Relaxed structures: Pnma Sb2S3(100) on P63mc ZnO(11-20)

2 cells of Sb2S3(100) on 3 of ZnO(11-20), with [010] along [1-101]; the film is strained by +4.7% and −3.1% in the plane and +0.6% along its normal. The learned potential PET-MAD placed the film on the substrate, for up to three pairs of terminations. DFT then relaxed up to 6 Å on each side of the interface, with the rest of the substrate held and the rest of the film rigid, and the same atoms of each slab alone.

The interface (84 O, 48 S, 32 Sb and 84 Zn atoms), relaxed in r2SCAN+rVV10:
248
Lattice="5.2019 5.5981 0 -10.4037 5.5981 0 0 0 60.48" pbc="T T F"
O -4.56 4.628 7.792
O 0.642 4.628 7.792
O -7.161 6.578 7.79
O -1.959 6.578 7.79
O 3.242 6.578 7.79
O -4.56 10.227 7.792
Zn -0.137 0.711 8.035
Zn -7.939 4.895 8.038
Zn -2.737 4.895 8.038
Zn 2.465 4.895 8.038
Zn -5.339 6.309 8.035
Zn -0.137 6.309 8.035
O 0.631 1.844 9.411
Zn -2.601 1.911 9.36
Zn -5.202 3.692 9.359
Zn 0 3.692 9.359
O -1.97 3.761 9.41
O 3.232 3.761 9.41
O -4.571 7.442 9.411
O 0.631 7.442 9.411
Zn -7.803 7.509 9.36
Zn -2.601 7.509 9.36
Zn -5.202 9.29 9.359
O -1.97 9.359 9.41
Zn -0.009 0.916 11.042
Zn -7.811 4.683 11.043
O -4.584 4.651 11.009
Zn -2.61 4.683 11.043
O 0.618 4.651 11.009
Zn 2.592 4.683 11.043
O -7.186 6.548 11.008
Zn -5.211 6.514 11.042
O -1.984 6.548 11.008
Zn -0.009 6.514 11.042
O 3.218 6.548 11.008
O -4.584 10.249 11.009
Zn -2.599 1.866 12.631
O 0.627 1.866 12.631
Zn -5.2 3.732 12.631
O -1.974 3.732 12.631
Zn 0.002 3.732 12.631
O 3.228 3.732 12.631
Zn -7.801 7.464 12.631
O -4.574 7.464 12.631
Zn -2.599 7.464 12.631
O 0.627 7.464 12.631
Zn -5.2 9.33 12.631
O -1.974 9.33 12.631
Zn 0.002 0.933 14.247
Zn -7.801 4.665 14.247
O -4.574 4.665 14.247
Zn -2.599 4.665 14.247
O 0.627 4.665 14.247
Zn 2.603 4.665 14.247
O -7.175 6.531 14.247
Zn -5.2 6.531 14.247
O -1.974 6.531 14.247
Zn 0.002 6.531 14.247
O 3.228 6.531 14.247
O -4.574 10.263 14.247
Zn -2.599 1.866 15.863
O 0.627 1.866 15.863
Zn -5.2 3.732 15.863
O -1.974 3.732 15.863
Zn 0.002 3.732 15.863
O 3.228 3.732 15.863
Zn -7.801 7.464 15.863
O -4.574 7.464 15.863
Zn -2.599 7.464 15.863
O 0.627 7.464 15.863
Zn -5.2 9.33 15.863
O -1.974 9.33 15.863
Zn 0.002 0.933 17.479
Zn -7.801 4.665 17.479
O -4.574 4.665 17.479
Zn -2.599 4.665 17.479
O 0.627 4.665 17.479
Zn 2.603 4.665 17.479
O -7.175 6.531 17.479
Zn -5.2 6.531 17.479
O -1.974 6.531 17.479
Zn 0.002 6.531 17.479
O 3.228 6.531 17.479
O -4.574 10.263 17.479
Zn -2.599 1.866 19.095
O 0.627 1.866 19.095
Zn -5.2 3.732 19.095
O -1.974 3.732 19.095
Zn 0.002 3.732 19.095
O 3.228 3.732 19.095
Zn -7.801 7.464 19.095
O -4.574 7.464 19.095
Zn -2.599 7.464 19.095
O 0.627 7.464 19.095
Zn -5.2 9.33 19.095
O -1.974 9.33 19.095
Zn 0.002 0.933 20.71
Zn -7.801 4.665 20.71
O -4.574 4.665 20.71
Zn -2.599 4.665 20.71
O 0.627 4.665 20.71
Zn 2.603 4.665 20.71
O -7.175 6.531 20.71
Zn -5.2 6.531 20.71
O -1.974 6.531 20.71
Zn 0.002 6.531 20.71
O 3.228 6.531 20.71
O -4.574 10.263 20.71
Zn -2.599 1.866 22.327
O 0.627 1.866 22.327
Zn -5.2 3.732 22.327
O -1.974 3.732 22.327
Zn 0.002 3.732 22.327
O 3.228 3.732 22.327
Zn -7.801 7.464 22.327
O -4.574 7.464 22.327
Zn -2.599 7.464 22.327
O 0.627 7.464 22.327
Zn -5.2 9.33 22.327
O -1.974 9.33 22.327
Zn -0.01 0.927 23.924
Zn -7.803 4.668 23.926
O 0.618 4.682 23.934
Zn 2.59 4.669 23.931
O -7.154 6.521 23.919
Zn -5.179 6.504 23.933
O -1.974 6.525 23.943
O 3.219 6.535 23.937
O -4.575 10.267 23.926
O -4.556 4.638 23.955
Zn -2.582 4.66 23.962
Zn -0.003 6.549 23.96
Zn -2.631 1.903 25.509
O 0.638 1.877 25.506
Zn 0.005 3.733 25.537
O 3.224 3.733 25.534
Zn -7.793 7.462 25.507
Zn -5.206 9.276 25.488
O -1.972 9.315 25.505
Zn -5.214 3.725 25.569
O -1.973 3.749 25.622
O -4.564 7.419 25.56
Zn -2.584 7.454 25.573
O 0.608 7.452 25.617
Zn 0.007 0.894 27.103
Zn -7.815 4.646 27.141
O 0.631 4.689 27.142
O -7.163 6.504 27.122
O 3.222 6.557 27.098
O -4.584 10.242 27.095
O -4.538 4.595 27.21
Zn 2.615 4.69 27.168
Zn -5.192 6.459 27.188
O -1.94 6.51 27.185
Zn -2.587 4.684 27.252
Zn 0.015 6.543 27.268
Zn -7.947 7.625 28.496
Zn -5.322 9.131 28.48
O -1.962 9.259 28.613
Zn -2.397 1.844 28.719
O 0.608 1.828 28.657
Zn 0.12 3.665 28.694
O 3.241 3.716 28.716
O -4.583 7.43 28.745
Zn -2.647 7.495 28.742
Zn -5.287 3.742 28.797
O -1.947 3.819 28.98
O 0.722 7.391 28.969
S -1.949 1.185 30.828
S 0.596 4.396 30.804
S -2.2 6.711 30.872
Sb -1.972 4.15 31.037
S -4.836 4.321 30.954
Sb 0.792 6.885 30.986
Sb -4.783 6.824 31.435
Sb -7.661 4.284 31.693
S -7.488 6.694 32.485
S -4.902 9.612 32.587
Sb -0.12 1.315 33.613
Sb 2.45 4.137 33.601
S -4.191 6.272 33.781
S -1.627 9.035 33.794
S 0.117 3.721 34.467
S 2.71 6.485 34.451
Sb -6.553 6.106 34.813
Sb -4.052 8.947 34.867
S -9.403 5.895 35.545
S -6.804 8.647 35.487
S -4.29 3.016 36.515
S -1.689 5.815 36.515
Sb -1.726 3.192 37.181
Sb 0.875 5.991 37.181
S -4.944 6.468 37.42
S -2.343 9.268 37.42
S 0.838 3.337 38.276
S 3.439 6.136 38.276
Sb -5.309 4.202 38.494
Sb -2.707 7.001 38.494
Sb -9.303 5.8 39.228
Sb -6.702 8.599 39.228
S -2.446 3.871 39.445
S 0.155 6.67 39.445
S -7.073 6.342 40.313
S -4.473 9.141 40.313
Sb 0.119 4.007 40.546
Sb 2.72 6.806 40.546
S 0.085 1.388 41.211
S 2.685 4.187 41.211
S -5.12 4.178 42.281
S -2.519 6.977 42.281
Sb -5.093 6.798 42.934
Sb -2.493 9.597 42.934
S -1.861 3.518 43.173
S 0.74 6.317 43.173
S -7.649 6.659 44.046
S -5.048 9.458 44.046
Sb -4.095 2.984 44.251
Sb -1.494 5.783 44.251
Sb -0.108 1.403 44.997
Sb 2.493 4.202 44.997
S -4.364 6.12 45.196
S -1.763 8.919 45.196
S 0.263 3.663 46.078
S 2.864 6.462 46.078
Sb -6.934 5.973 46.307
Sb -4.333 8.772 46.307
S -9.493 5.808 46.974
S -6.892 8.607 46.974
S -4.326 3.023 47.988
S -1.725 5.822 47.988
Sb -1.752 3.162 48.678
Sb 0.849 5.961 48.678
S -5.012 6.474 48.958
S -2.411 9.274 48.958
S 0.816 3.398 49.773
S 3.416 6.197 49.773
Sb -5.324 4.154 49.97
Sb -2.723 6.953 49.97
S -2.489 3.889 50.91
Sb -9.153 5.746 50.893
S 0.112 6.688 50.91
Sb -6.552 8.545 50.893
Sb 0.131 4.025 52.024
S -7.01 6.358 52.048
Sb 2.732 6.824 52.024
S -4.409 9.157 52.048
S 0.048 1.451 52.728
S 2.649 4.25 52.728

The strained slab of Pnma Sb2S3(100) alone (48 S and 32 Sb atoms), relaxed in r2SCAN+rVV10:
80
Lattice="5.2019 5.5981 0 -10.4037 5.5981 0 0 0 35.84" pbc="T T F"
S -5.051 4.177 6.937
S -2.45 6.976 6.937
S -1.698 3.497 7.626
S 0.904 6.296 7.627
Sb -4.974 6.754 7.642
Sb -2.374 9.553 7.643
Sb -3.856 2.894 8.779
Sb -1.255 5.693 8.779
S -7.593 6.611 8.752
S -4.993 9.411 8.752
Sb -0.063 1.308 9.693
Sb 2.537 4.106 9.693
S -4.295 6.133 9.894
S -1.695 8.932 9.895
S 0.256 3.612 10.717
S 2.858 6.41 10.716
Sb -6.862 5.917 10.993
Sb -4.261 8.716 10.994
S -9.453 5.776 11.667
S -6.853 8.575 11.667
S -4.215 2.958 12.689
S -1.614 5.757 12.689
Sb -1.651 3.134 13.356
Sb 0.95 5.933 13.356
S -4.869 6.411 13.595
S -2.268 9.21 13.595
S 0.913 3.28 14.451
S 3.514 6.079 14.451
Sb -5.234 4.144 14.669
Sb -2.633 6.943 14.669
Sb -9.228 5.742 15.403
Sb -6.628 8.541 15.403
S -2.372 3.813 15.62
S 0.229 6.612 15.62
S -6.999 6.284 16.488
S -4.398 9.083 16.488
Sb 0.193 3.95 16.721
Sb 2.794 6.749 16.721
S 0.159 1.33 17.386
S 2.76 4.129 17.386
S -5.045 4.12 18.456
S -2.444 6.919 18.456
Sb -5.019 6.741 19.108
Sb -2.418 9.54 19.108
S -1.786 3.46 19.348
S 0.815 6.259 19.348
S -7.574 6.601 20.22
S -4.973 9.4 20.22
Sb -4.02 2.926 20.426
Sb -1.419 5.725 20.426
Sb -0.033 1.345 21.172
Sb 2.568 4.144 21.172
S -4.289 6.062 21.371
S -1.688 8.862 21.371
S 0.338 3.605 22.253
S 2.939 6.404 22.253
Sb -6.859 5.915 22.481
Sb -4.258 8.715 22.481
S -9.418 5.75 23.149
S -6.817 8.549 23.149
S -4.252 2.965 24.163
S -1.65 5.764 24.163
Sb -1.677 3.104 24.852
Sb 0.924 5.903 24.852
S -4.937 6.417 25.133
S -2.336 9.216 25.133
S 0.89 3.34 25.948
S 3.491 6.139 25.948
Sb -5.249 4.096 26.145
Sb -2.648 6.895 26.145
S -2.415 3.831 27.085
Sb -9.079 5.688 27.067
S 0.186 6.63 27.085
Sb -6.478 8.487 27.067
Sb 0.206 3.968 28.199
S -6.936 6.3 28.222
Sb 2.807 6.767 28.199
S -4.335 9.099 28.222
S 0.123 1.393 28.903
S 2.724 4.192 28.903
